Relaxed point defects in La2Hf2O5S2 (I4/mmm)

Each is one defect in a periodic cell, named by the atoms that it adds and removes. Nearby atoms may have rearranged, and its site needn't be the most stable one. Unless it was free, the lattice is the bulk crystal's, which may come from another functional.

S in place of one Hf atom (Hf17La18O45S19, charge -1, atomic moments summing to 0.8 μB), loosely relaxed in r2SCAN:
99
Lattice="12.083 0 0 0 12.083 0 6.0415 6.0415 12.0481" pbc="T T T"
O 4.035 4.044 0.016
O 8.043 4.044 0.02
O 4.033 8.073 0.002
O 8.047 8.074 0.006
O 8.082 12.075 0.011
S 11.95 11.647 1.431
Hf 12.072 4.04 1.939
Hf 12.072 8.002 1.904
Hf 4.023 8.084 1.936
Hf 8.042 8.082 1.941
Hf 4.056 12.103 1.933
Hf 4.017 4.052 1.953
Hf 8.047 4.052 1.957
O 12.041 10.197 2.026
Hf 8 12.104 1.957
O 4.062 2.047 2.43
O 8 2.049 2.441
O 2.015 4.098 2.434
O 10.046 4.105 2.441
O 12.075 6.082 2.448
O 1.99 8.134 2.41
O 10.07 8.123 2.422
O 6.031 4.1 2.467
O 4.006 6.078 2.464
O 8.053 6.078 2.467
O 6.031 8.025 2.455
O 4.106 10.073 2.452
O 7.96 10.071 2.463
O 6.029 12.115 2.541
O 12.062 2.205 2.612
O 2.224 12.053 2.643
O 9.821 12.056 2.709
La 10.138 14.046 3.999
La 14.005 14.03 3.969
La 6.033 6.059 4.082
La 10.058 6.064 4.095
La 14.094 6.063 4.097
La 6.027 10.082 4.126
La 2.064 10.194 4.083
La 9.988 10.178 4.122
La 6.025 14.121 4.126
S 12.077 8.171 4.802
S 4.005 4.043 4.91
S 8.063 4.047 4.917
S 4.013 8.069 4.929
S 8.05 8.062 4.936
S 12.079 4.126 4.972
S 12.073 12.032 5.018
S 4.085 12.1 5.021
S 7.967 12.102 5.037
S 10.086 6.066 7.147
S 6.039 6.046 7.219
S 14.098 6.065 7.163
S 6.042 10.03 7.204
S 10.064 10.054 7.182
S 14.107 10.053 7.181
S 6.04 14.104 7.173
S 10.081 14.095 7.156
S 14.09 14.096 7.158
La 4.006 3.996 7.936
La 8.082 3.999 7.926
La 12.092 4.022 7.955
La 4.015 8.061 7.986
La 8.077 8.061 7.974
La 12.092 8.068 7.98
La 4.028 12.079 7.973
La 8.056 12.079 7.978
La 12.091 12.08 7.96
O 6.047 16.076 9.543
O 8.075 6.023 9.573
O 12.093 6.038 9.617
O 16.126 6.02 9.64
O 10.077 8.05 9.622
O 14.104 8.047 9.633
O 8.063 10.055 9.628
O 12.088 10.055 9.624
O 16.112 10.053 9.63
O 6.045 12.067 9.608
O 10.075 12.077 9.625
O 14.103 12.076 9.63
O 8.063 14.092 9.61
O 12.087 14.094 9.622
O 16.111 14.093 9.613
O 10.077 16.107 9.595
O 14.103 16.109 9.607
O 6.053 8.016 9.668
Hf 6.069 5.983 10.004
Hf 10.083 6.033 10.117
Hf 14.104 6.032 10.136
Hf 6.046 10.046 10.127
Hf 10.075 10.068 10.139
Hf 14.099 10.067 10.142
Hf 6.046 14.071 10.094
Hf 10.078 14.094 10.119
Hf 14.096 14.094 10.122
O 10.055 6.036 12.036
O 18.119 10.03 12.043
O 6.036 14.02 12.026
O 6.271 17.625 11.97

La in place of one O atom (Hf18La19O44S18, charge +3), loosely relaxed in r2SCAN:
99
Lattice="12.083 0 0 0 12.083 0 6.0415 6.0415 12.0481" pbc="T T T"
O 8.244 0.215 0.02
O 11.924 0.275 0.026
O 8.244 3.809 0.02
O 11.923 3.751 0.026
O 4.045 4.035 0.016
O 4.032 8.056 0.025
O 8.069 8.057 0.023
O 12.093 8.055 0.029
O 4.045 12.073 0.017
La 10.063 2.012 0.264
Hf 4.033 4.03 1.938
Hf 4.031 8.056 1.947
Hf 8.068 8.056 1.946
Hf 4.032 12.081 1.939
Hf 8.003 4.071 1.981
Hf 12.143 4.098 1.969
Hf 12.088 8.056 1.951
Hf 8.003 12.04 1.981
Hf 12.143 12.014 1.969
O 10.089 3.814 2.223
O 10.088 12.294 2.225
O 8.064 2.014 2.332
O 2.024 4 2.42
O 6.034 4.048 2.449
O 8.1 6.047 2.444
O 8.099 10.065 2.446
O 2.024 12.112 2.421
O 4.062 2.014 2.475
O 4.022 6.044 2.482
O 12.061 6.046 2.453
O 2.012 8.055 2.485
O 6.052 8.055 2.479
O 10.08 8.056 2.497
O 4.021 10.067 2.481
O 12.061 10.066 2.454
O 6.034 12.062 2.45
La 6.027 6.064 4.124
La 10.075 6.089 4.148
La 14.132 6.057 4.134
La 6.024 10.049 4.124
La 10.074 10.028 4.147
La 14.13 10.055 4.134
La 2.077 14.099 4.136
La 6.021 14.097 4.108
La 10.063 14.099 4.122
S 8.08 4.038 4.824
S 12.076 4.005 4.784
S 8.078 12.074 4.826
S 12.076 12.107 4.783
S 4.043 4.047 4.935
S 8.053 8.056 4.944
S 12.105 8.056 4.945
S 4.043 12.064 4.937
S 4.034 8.054 4.96
S 10.081 6.029 7.147
S 10.083 10.081 7.147
S 6.066 14.097 7.15
S 10.085 14.098 7.131
S 6.054 6.034 7.214
S 14.107 6.031 7.21
S 6.056 10.077 7.214
S 14.107 10.079 7.211
S 14.094 14.098 7.156
La 4.042 4.006 7.985
La 8.082 4.011 7.98
La 12.078 4.008 7.98
La 4.04 8.056 7.981
La 8.086 8.055 7.982
La 12.079 8.053 7.985
La 4.044 12.103 7.986
La 8.084 12.099 7.978
La 12.081 12.101 7.979
O 8.074 6.041 9.638
O 12.089 6.037 9.636
O 10.083 8.055 9.608
O 8.074 10.069 9.638
O 12.09 10.073 9.635
O 10.081 12.085 9.609
O 14.113 12.085 9.646
O 8.067 14.097 9.614
O 12.094 14.096 9.617
O 16.125 14.096 9.612
O 10.08 16.107 9.609
O 14.112 16.108 9.646
O 16.124 6.102 9.717
O 6.022 8.055 9.671
O 14.142 8.055 9.681
O 16.124 10.01 9.716
O 6.053 12.082 9.656
O 6.051 16.111 9.657
Hf 6.084 6.026 10.109
Hf 10.082 6.038 10.141
Hf 14.08 6.018 10.106
Hf 6.084 10.083 10.11
Hf 10.083 10.071 10.14
Hf 14.08 10.092 10.107
Hf 6.055 14.096 10.149
Hf 10.081 14.096 10.147
Hf 14.108 14.097 10.145

La in place of one O atom (Hf18La19O44S18, charge +5), loosely relaxed in r2SCAN:
99
Lattice="12.083 0 0 0 12.083 0 6.0415 6.0415 12.0481" pbc="T T T"
O 8.242 0.251 0.03
O 11.958 0.314 0.025
O 11.957 3.714 0.026
O 8.244 3.776 0.031
O 4.032 4.023 0.026
O 0.007 8.056 0.008
O 4.015 8.056 0.036
O 8.096 8.056 0.04
O 4.033 12.084 0.026
Hf 4.025 4.02 1.938
Hf 12.123 4.212 1.949
Hf 4.019 8.056 1.949
Hf 12.084 8.056 1.915
Hf 12.124 11.899 1.947
Hf 4.025 12.09 1.938
Hf 8.016 4.033 1.988
Hf 8.087 8.056 1.953
Hf 8.015 12.077 1.987
O 10.171 3.576 2.155
O 10.171 12.537 2.153
O 1.976 3.886 2.388
O 6.042 4.079 2.421
O 8.169 6.02 2.443
O 12.034 6.068 2.381
O 12.031 10.044 2.38
O 8.17 10.091 2.443
O 6.042 12.031 2.425
O 1.976 12.226 2.386
O 4.085 2.013 2.518
O 7.961 2.013 2.47
O 3.971 6.034 2.491
O 1.995 8.057 2.498
O 6.057 8.054 2.471
O 10.092 8.054 2.534
O 3.971 10.077 2.492
La 6.025 6.063 4.103
La 6.025 10.041 4.105
La 6.035 14.099 4.108
La 10.053 6.13 4.206
La 14.15 6.071 4.167
La 10.053 9.978 4.208
La 14.148 10.045 4.166
La 2.16 14.096 4.221
La 9.947 14.1 4.195
S 12.056 3.939 4.637
S 12.05 12.173 4.634
S 8.075 4.077 4.838
S 8.073 12.033 4.837
S 4.049 4.056 4.939
S 12.126 8.054 4.94
S 4.054 12.054 4.94
S 4.03 8.055 4.958
S 8.035 8.052 4.955
S 10.101 6.027 7.137
S 10.101 10.083 7.138
S 6.062 14.097 7.145
S 10.089 14.098 7.137
S 6.042 6.046 7.234
S 14.107 6.029 7.224
S 6.043 10.066 7.231
S 14.109 10.082 7.223
S 14.094 14.098 7.155
La 4.043 4.011 7.993
La 8.087 4.019 7.988
La 4.034 8.056 7.98
La 8.097 8.056 7.989
La 12.081 8.055 7.995
La 4.046 12.099 7.996
La 8.087 12.09 7.987
La 12.077 12.098 8.014
La 12.076 16.093 8.016
O 8.084 6.046 9.626
O 12.085 6.039 9.64
O 10.09 8.055 9.604
O 8.084 10.065 9.626
O 12.086 10.071 9.64
O 10.088 12.084 9.615
O 8.069 14.097 9.605
O 12.097 14.095 9.622
O 16.122 14.097 9.6
O 10.087 16.108 9.616
O 6.007 8.056 9.698
O 14.167 8.055 9.74
O 6.048 12.08 9.652
O 14.114 12.09 9.651
O 6.046 16.113 9.652
O 14.113 16.103 9.651
O 16.123 6.145 9.791
O 16.124 9.97 9.787
Hf 6.105 6.021 10.104
Hf 14.064 6.005 10.116
Hf 6.105 10.089 10.106
Hf 14.065 10.105 10.117
Hf 6.057 14.097 10.128
Hf 10.081 6.042 10.152
Hf 10.082 10.068 10.151
Hf 10.074 14.096 10.16
Hf 14.116 14.096 10.165
La 16.086 8.054 12.031

La in place of one O atom (Hf18La19O44S18, charge +4, atomic moments summing to 0.5 μB), loosely relaxed in r2SCAN:
99
Lattice="12.083 0 0 0 12.083 0 6.0415 6.0415 12.0481" pbc="T T T"
O 8.233 0.246 0.025
O 11.949 0.29 0.029
O 11.948 3.737 0.029
O 8.234 3.78 0.026
O 4.036 4.034 0.02
O 4.027 8.056 0.028
O 8.084 8.056 0.031
O 12.088 8.055 0.02
O 4.037 12.074 0.02
La 10.064 2.012 0.1
Hf 4.031 4.029 1.938
Hf 4.027 8.056 1.947
Hf 8.078 8.056 1.95
Hf 12.085 8.056 1.935
Hf 4.031 12.082 1.938
Hf 8.005 4.047 1.986
Hf 12.136 4.144 1.968
Hf 12.136 11.967 1.967
Hf 8.005 12.063 1.985
O 10.12 3.662 2.173
O 10.119 12.446 2.174
O 7.971 2.013 2.424
O 2.01 3.968 2.419
O 6.035 4.074 2.438
O 8.142 6.029 2.44
O 12.039 6.046 2.408
O 8.142 10.081 2.44
O 12.039 10.065 2.408
O 6.034 12.036 2.439
O 2.01 12.144 2.42
O 4.072 2.014 2.485
O 4.002 6.044 2.487
O 2.002 8.055 2.486
O 6.058 8.055 2.474
O 10.086 8.055 2.52
O 4.001 10.068 2.487
La 6.026 6.063 4.113
La 14.147 6.065 4.144
La 6.024 10.047 4.115
La 14.144 10.048 4.144
La 6.028 14.097 4.106
La 10.06 6.115 4.183
La 10.059 9.995 4.182
La 2.121 14.099 4.158
La 10.003 14.097 4.151
S 12.061 3.977 4.729
S 12.06 12.133 4.727
S 8.085 4.055 4.832
S 8.085 12.055 4.833
S 4.045 4.049 4.938
S 12.117 8.055 4.939
S 4.044 12.062 4.939
S 4.035 8.055 4.962
S 8.038 8.054 4.952
S 10.092 6.028 7.145
S 10.093 10.082 7.145
S 6.067 14.097 7.149
S 10.088 14.097 7.126
S 14.09 14.098 7.142
S 6.047 6.036 7.229
S 14.109 6.028 7.22
S 6.049 10.077 7.228
S 14.109 10.082 7.219
La 8.086 4.012 7.981
La 4.042 8.057 7.985
La 8.092 8.057 7.987
La 12.079 8.053 7.988
La 4.045 12.109 7.987
La 8.087 12.098 7.98
La 12.08 12.105 7.994
La 4.043 16.085 7.984
La 12.077 16.085 7.996
O 8.081 6.04 9.63
O 12.087 6.035 9.635
O 10.085 8.055 9.608
O 8.081 10.071 9.63
O 12.088 10.075 9.634
O 10.085 12.085 9.609
O 14.117 12.087 9.648
O 8.068 14.097 9.61
O 12.098 14.096 9.62
O 16.123 14.097 9.604
O 10.084 16.107 9.609
O 14.117 16.107 9.649
O 6.024 8.056 9.692
O 14.144 8.056 9.702
O 6.048 12.082 9.654
O 6.047 16.112 9.655
O 16.124 6.136 9.77
O 16.125 9.979 9.767
Hf 6.098 6.021 10.108
Hf 10.083 6.039 10.145
Hf 14.069 6.012 10.112
Hf 6.099 10.09 10.11
Hf 10.084 10.07 10.145
Hf 14.07 10.098 10.113
Hf 6.056 14.097 10.14
Hf 10.079 14.096 10.151
Hf 14.112 14.097 10.154

La in place of one S atom (Hf18La19O45S17, charge +1, atomic moments summing to 1 μB), loosely relaxed in r2SCAN:
99
Lattice="12.083 0 0 0 12.083 0 6.0415 6.0415 12.0481" pbc="T T T"
O 3.916 3.918 0.047
O 8.164 3.919 0.048
O 3.921 8.162 0.045
O 8.164 8.166 0.046
Hf 12.08 4.045 1.864
Hf 12.081 8.038 1.863
Hf 4.044 12.084 1.862
Hf 8.036 12.085 1.865
Hf 12.084 12.082 1.887
Hf 4.03 4.03 1.963
Hf 8.055 4.028 1.965
Hf 4.03 8.052 1.961
Hf 8.054 8.054 1.963
O 12.087 2.036 2.326
O 12.08 10.047 2.328
O 2.035 12.086 2.329
O 10.047 12.079 2.327
O 4.047 2.004 2.411
O 8.039 2.002 2.415
O 6.042 4.034 2.438
O 10.081 4.043 2.415
O 2.002 4.05 2.41
O 4.036 6.042 2.44
O 8.049 6.041 2.438
O 12.082 6.042 2.431
O 2.002 8.033 2.406
O 6.042 8.047 2.439
O 10.079 8.037 2.413
O 4.048 10.08 2.406
O 8.034 10.081 2.413
O 6.039 12.084 2.431
La 2.03 2.042 3.908
La 10.06 2.02 3.924
La 2.038 10.039 3.904
La 10.048 10.059 3.914
La 6.044 6.042 4.081
La 10.093 6.04 4.076
La 14.074 6.042 4.076
La 6.039 10.094 4.076
La 6.042 14.075 4.077
S 4.015 4.016 4.877
S 8.068 4.014 4.88
S 12.083 3.985 4.888
S 4.016 8.067 4.88
S 8.068 8.07 4.877
S 12.082 8.109 4.888
S 3.962 12.083 4.888
S 8.089 12.082 4.888
La 12.09 12.082 5.944
S 6.039 6.043 7.086
S 10.084 6.044 7.105
S 14.078 6.044 7.105
S 6.038 10.087 7.105
S 10.175 10.188 7.149
S 13.981 13.992 7.15
S 6.037 14.081 7.105
S 13.984 10.177 7.151
S 10.178 13.981 7.15
La 4.028 4.032 7.903
La 8.053 4.027 7.899
La 12.082 4.025 7.942
La 4.026 8.055 7.899
La 8.049 8.054 7.902
La 12.08 8.06 7.944
La 4.022 12.084 7.945
La 8.054 12.082 7.941
La 12.082 12.081 8.757
O 8.053 6.042 9.532
O 16.111 6.042 9.533
O 10.042 8.049 9.54
O 14.119 8.048 9.545
O 6.041 8.054 9.532
O 8.047 10.044 9.542
O 16.116 10.046 9.544
O 8.047 14.12 9.544
O 16.115 14.122 9.542
O 6.04 16.112 9.533
O 10.044 16.117 9.543
O 14.12 16.117 9.543
O 12.082 6.042 9.559
O 6.039 12.083 9.559
O 12.082 9.99 9.858
O 9.989 12.082 9.857
O 14.174 12.083 9.856
O 12.082 14.174 9.855
Hf 6.041 6.041 10.067
Hf 10.061 6.041 10.061
Hf 14.102 6.042 10.063
Hf 6.04 10.062 10.062
Hf 6.04 14.103 10.062
Hf 9.994 9.996 10.196
Hf 14.17 9.995 10.198
Hf 9.994 14.169 10.195
Hf 14.168 14.17 10.196
O 6.04 6.043 11.981
O 10.095 6.044 11.983
O 14.067 6.042 11.985
O 6.041 10.098 11.984
O 6.039 14.069 11.983

La in place of one S atom (Hf18La19O45S17, charge +3), loosely relaxed in r2SCAN:
99
Lattice="12.083 0 0 0 12.083 0 6.0415 6.0415 12.0481" pbc="T T T"
O 3.909 3.91 0.054
O 8.17 3.911 0.054
O 3.909 8.173 0.054
O 8.171 8.172 0.054
Hf 12.081 12.083 1.847
Hf 12.082 4.051 1.857
Hf 12.082 8.032 1.857
Hf 4.05 12.083 1.857
Hf 8.03 12.084 1.857
Hf 4.038 4.04 1.961
Hf 8.041 4.041 1.96
Hf 4.038 8.044 1.961
Hf 8.042 8.044 1.96
O 12.082 2.027 2.338
O 12.081 10.056 2.338
O 2.026 12.083 2.338
O 10.054 12.084 2.338
O 4.036 2.005 2.417
O 8.045 2.006 2.415
O 2.004 4.036 2.417
O 10.077 4.037 2.415
O 12.083 6.042 2.45
O 2.003 8.047 2.417
O 10.077 8.046 2.417
O 4.035 10.079 2.417
O 8.046 10.079 2.416
O 6.04 12.084 2.449
O 6.04 4.031 2.457
O 4.03 6.042 2.457
O 8.05 6.043 2.456
O 6.04 8.053 2.457
La 2.052 2.051 3.86
La 10.027 2.056 3.86
La 2.05 10.031 3.86
La 10.03 10.031 3.86
La 6.041 6.042 4.096
La 10.094 6.041 4.087
La 14.071 6.041 4.087
La 6.043 10.096 4.087
La 6.042 14.072 4.087
S 12.083 3.919 4.891
S 4 4.001 4.885
S 8.08 4.003 4.884
S 3.999 8.085 4.885
S 8.082 8.083 4.885
S 12.083 8.163 4.891
S 3.921 12.081 4.89
S 8.164 12.083 4.891
La 12.076 12.087 5.967
S 6.04 6.042 7.078
S 10.092 6.042 7.092
S 14.071 6.043 7.092
S 6.04 10.094 7.092
S 10.25 10.251 7.143
S 13.912 10.252 7.141
S 10.247 13.918 7.142
S 13.913 13.914 7.141
S 6.039 14.073 7.092
La 4.034 4.035 7.901
La 8.049 4.032 7.901
La 4.034 8.047 7.903
La 8.048 8.048 7.901
La 12.081 4.027 7.956
La 12.08 8.056 7.956
La 4.025 12.083 7.955
La 8.055 12.084 7.956
La 12.082 12.084 8.849
O 8.053 6.041 9.517
O 16.111 6.041 9.517
O 14.123 8.05 9.524
O 6.041 8.054 9.517
O 10.04 8.05 9.525
O 8.05 10.042 9.524
O 16.115 10.042 9.524
O 8.049 14.124 9.525
O 16.115 14.124 9.524
O 6.041 16.111 9.517
O 10.041 16.115 9.525
O 14.123 16.115 9.524
O 12.082 6.041 9.558
O 6.041 12.082 9.558
O 12.082 9.981 9.881
O 9.981 12.083 9.883
O 14.184 12.082 9.882
O 12.082 14.185 9.883
Hf 6.041 6.041 10.047
Hf 10.061 6.041 10.059
Hf 14.104 6.041 10.059
Hf 6.041 10.061 10.059
Hf 6.04 14.104 10.059
Hf 9.986 9.987 10.21
Hf 14.178 9.987 10.21
Hf 9.986 14.178 10.21
Hf 14.178 14.178 10.209
O 6.039 6.043 11.964
O 10.092 6.042 11.983
O 14.071 6.042 11.983
O 6.041 10.094 11.983
O 6.04 14.072 11.983

La in place of one S atom (Hf18La19O45S17, charge +5), relaxed in r2SCAN:
99
Lattice="12.083 0 0 0 12.083 0 6.0415 6.0415 12.0481" pbc="T T T"
O 3.928 3.928 0.036
O 8.154 3.929 0.035
O 3.928 8.155 0.036
O 8.155 8.154 0.034
Hf 12.081 12.083 1.789
Hf 12.082 4.041 1.893
Hf 4.049 4.051 1.939
Hf 8.031 4.051 1.938
Hf 4.049 8.033 1.939
Hf 8.031 8.032 1.937
Hf 12.083 8.043 1.894
Hf 4.04 12.083 1.895
Hf 8.04 12.083 1.894
O 4.026 2.013 2.422
O 8.054 2.013 2.421
O 2.012 4.027 2.422
O 6.041 4.029 2.448
O 10.07 4.027 2.42
O 4.029 6.042 2.448
O 8.052 6.042 2.447
O 12.084 6.041 2.404
O 2.012 8.056 2.422
O 6.041 8.054 2.447
O 10.069 8.055 2.421
O 4.026 10.071 2.421
O 8.055 10.071 2.421
O 6.041 12.083 2.402
O 12.083 1.951 2.524
O 12.082 10.131 2.525
O 1.948 12.083 2.527
O 10.132 12.082 2.527
La 2.132 2.132 3.916
La 9.948 2.133 3.913
La 9.95 9.949 3.914
La 2.131 9.95 3.918
La 6.041 6.043 4.092
La 10.087 6.041 4.088
La 14.079 6.042 4.089
La 6.04 10.087 4.09
La 6.039 14.079 4.09
S 4.023 4.023 4.898
S 8.059 4.023 4.895
S 12.08 3.953 4.878
S 4.023 8.059 4.896
S 8.06 8.059 4.897
S 12.081 8.126 4.879
S 3.957 12.083 4.878
S 8.128 12.083 4.878
La 12.074 12.09 5.795
S 10.298 10.303 7.026
S 13.861 10.301 7.024
S 10.296 13.867 7.027
S 13.862 13.868 7.026
S 6.043 6.043 7.095
S 10.092 6.04 7.094
S 14.071 6.042 7.095
S 6.042 10.095 7.095
S 6.041 14.074 7.095
La 4.037 4.04 7.911
La 8.044 4.037 7.912
La 12.081 4.043 7.946
La 4.037 8.046 7.911
La 8.047 8.047 7.911
La 12.081 8.038 7.945
La 4.041 12.084 7.945
La 8.037 12.083 7.948
La 12.083 12.083 8.792
O 8.058 6.042 9.52
O 16.107 6.043 9.519
O 6.041 8.059 9.518
O 10.048 8.056 9.515
O 14.116 8.056 9.514
O 8.055 10.049 9.516
O 16.109 10.049 9.514
O 8.054 14.117 9.516
O 16.109 14.118 9.514
O 6.04 16.108 9.521
O 10.047 16.11 9.516
O 14.116 16.11 9.515
O 12.082 6.041 9.59
O 6.04 12.083 9.59
O 12.083 10.001 9.812
O 10 12.083 9.813
O 14.165 12.083 9.811
O 12.082 14.166 9.812
Hf 6.041 6.042 10.014
Hf 10.058 6.041 10.083
Hf 14.106 6.041 10.082
Hf 6.04 10.059 10.082
Hf 6.041 14.107 10.083
Hf 9.989 9.989 10.198
Hf 14.176 9.989 10.197
Hf 9.988 14.176 10.198
Hf 14.176 14.176 10.197
O 6.037 6.044 11.946
O 10.017 6.042 12.019
O 14.147 6.042 12.018
O 6.041 10.019 12.018
O 6.041 14.148 12.019

La in place of one S atom (Hf18La19O45S17, charge -1), relaxed in r2SCAN:
99
Lattice="12.083 0 0 0 12.083 0 6.0415 6.0415 12.0481" pbc="T T T"
O 3.907 3.914 0.065
O 8.149 3.925 0.054
O 3.928 8.146 0.052
O 8.159 8.166 0.063
Hf 12.071 4.038 1.878
Hf 12.079 8.04 1.878
Hf 4.033 12.078 1.878
Hf 8.035 12.086 1.879
Hf 12.075 12.081 1.906
Hf 4.005 4.012 1.989
Hf 8.042 4.031 1.975
Hf 4.025 8.048 1.974
Hf 8.061 8.068 1.988
O 12.074 2.033 2.328
O 12.077 10.045 2.327
O 2.028 12.079 2.326
O 10.039 12.081 2.329
O 4.017 1.992 2.435
O 8.016 2.004 2.411
O 1.986 4.021 2.434
O 6.025 4.031 2.439
O 10.069 4.057 2.411
O 4.026 6.032 2.441
O 8.041 6.047 2.439
O 12.075 6.039 2.42
O 1.998 8.02 2.408
O 6.041 8.046 2.441
O 10.081 8.055 2.432
O 4.053 10.075 2.408
O 8.049 10.087 2.432
O 6.034 12.082 2.421
La 10.026 2.047 3.97
La 2.043 10.031 3.965
La 10.109 10.115 3.985
La 14.039 14.045 3.985
La 6.033 6.039 4.1
La 14.055 6.018 4.103
La 10.097 6.058 4.102
La 6.053 10.102 4.103
La 6.016 14.062 4.104
S 3.996 4 4.887
S 8.045 4.028 4.879
S 12.063 3.999 4.894
S 4.023 8.05 4.882
S 8.071 8.078 4.885
S 12.091 8.08 4.893
S 3.994 12.067 4.893
S 8.073 12.094 4.893
La 12.073 12.082 5.932
S 6.035 6.041 7.103
S 10.073 6.048 7.121
S 14.079 6.032 7.12
S 6.043 10.08 7.118
S 14.024 10.13 7.136
S 10.125 14.032 7.136
S 6.028 14.083 7.12
S 10.195 10.199 7.162
S 13.958 13.962 7.163
La 4.015 4.017 7.899
La 8.053 4.021 7.887
La 12.063 4.011 7.915
La 4.019 8.057 7.886
La 8.055 8.061 7.897
La 12.09 8.068 7.913
La 4.005 12.068 7.913
La 8.066 12.094 7.912
La 12.079 12.079 8.713
O 8.05 6.045 9.554
O 12.077 6.041 9.565
O 16.104 6.035 9.554
O 14.113 8.045 9.571
O 6.041 8.054 9.553
O 10.04 8.053 9.564
O 8.049 10.045 9.564
O 16.114 10.045 9.571
O 6.036 12.08 9.563
O 8.042 14.116 9.572
O 16.106 14.118 9.566
O 6.032 16.107 9.554
O 10.041 16.117 9.573
O 14.114 16.11 9.567
O 12.075 9.996 9.861
O 9.994 12.078 9.858
O 14.16 12.082 9.861
O 12.079 14.164 9.857
Hf 6.036 6.039 10.075
Hf 10.06 6.043 10.069
Hf 14.095 6.036 10.07
Hf 6.04 10.063 10.068
Hf 6.032 14.097 10.068
Hf 9.994 9.997 10.211
Hf 14.163 9.996 10.198
Hf 9.993 14.164 10.197
Hf 14.16 14.163 10.209
O 6.032 6.042 11.99
O 10.09 6.047 11.994
O 14.061 6.036 11.995
O 6.041 10.096 11.994
O 6.03 14.067 11.993

La in place of one S atom (Hf18La19O45S17, charge +2, atomic moments summing to 0.5 μB), loosely relaxed in r2SCAN:
99
Lattice="12.083 0 0 0 12.083 0 6.0415 6.0415 12.0481" pbc="T T T"
O 3.913 3.914 0.046
O 3.908 8.175 0.049
O 8.169 8.172 0.05
O 8.175 3.907 0.052
Hf 12.082 4.04 1.873
Hf 12.078 8.037 1.867
Hf 4.045 12.086 1.856
Hf 8.032 12.081 1.858
Hf 12.083 12.082 1.853
Hf 4.037 4.039 1.957
Hf 8.053 4.032 1.964
Hf 4.034 8.049 1.959
Hf 8.051 8.05 1.962
O 12.084 10.058 2.336
O 2.028 12.082 2.332
O 10.051 12.083 2.329
O 4.045 2.006 2.41
O 8.048 2.001 2.424
O 12.082 2.019 2.353
O 2.005 4.047 2.413
O 6.044 4.035 2.445
O 10.079 4.033 2.426
O 4.032 6.044 2.447
O 8.054 6.041 2.446
O 12.081 6.039 2.446
O 2.003 8.044 2.418
O 10.078 8.041 2.418
O 6.04 8.05 2.445
O 4.035 10.08 2.416
O 8.039 10.081 2.417
O 6.037 12.083 2.425
La 10.039 2.01 3.904
La 2.065 2.051 3.898
La 2.041 10.051 3.881
La 10.026 10.056 3.911
La 6.044 6.043 4.088
La 10.095 6.042 4.08
La 14.07 6.045 4.08
La 6.038 10.099 4.081
La 6.043 14.07 4.08
S 12.082 3.943 4.891
S 4.011 4.015 4.881
S 8.08 4.001 4.883
S 4 8.08 4.881
S 8.071 8.072 4.881
S 12.086 8.14 4.889
S 3.956 12.083 4.89
S 8.088 12.085 4.889
La 12.108 12.094 5.923
S 6.039 6.043 7.083
S 10.086 6.04 7.095
S 14.077 6.043 7.095
S 6.035 10.085 7.1
S 10.201 10.211 7.143
S 13.943 10.218 7.147
S 10.221 13.937 7.143
S 13.965 13.973 7.148
S 6.038 14.08 7.1
La 4.032 4.035 7.9
La 8.048 4.03 7.899
La 12.085 4.03 7.947
La 4.029 8.051 7.903
La 8.048 8.053 7.894
La 12.077 8.058 7.946
La 8.051 12.077 7.945
La 4.028 12.084 7.951
La 12.081 12.083 8.8
O 8.054 6.04 9.522
O 16.11 6.044 9.525
O 10.042 8.048 9.532
O 6.039 8.055 9.527
O 14.119 8.051 9.531
O 8.045 10.043 9.538
O 16.114 10.042 9.536
O 8.049 14.121 9.531
O 16.117 14.122 9.539
O 6.043 16.111 9.527
O 10.042 16.114 9.528
O 14.12 16.118 9.537
O 12.081 6.042 9.555
O 6.039 12.081 9.564
O 12.082 9.99 9.864
O 9.987 12.083 9.866
O 14.175 12.082 9.866
O 12.081 14.175 9.864
Hf 6.041 6.041 10.049
Hf 10.06 6.04 10.056
Hf 14.102 6.042 10.059
Hf 6.039 10.06 10.069
Hf 6.042 14.103 10.065
Hf 9.988 9.99 10.198
Hf 14.174 9.99 10.206
Hf 9.988 14.174 10.202
Hf 14.175 14.176 10.202
O 6.041 6.045 11.967
O 10.091 6.04 11.979
O 14.068 6.045 11.981
O 6.037 10.085 11.994
O 6.042 14.074 11.989
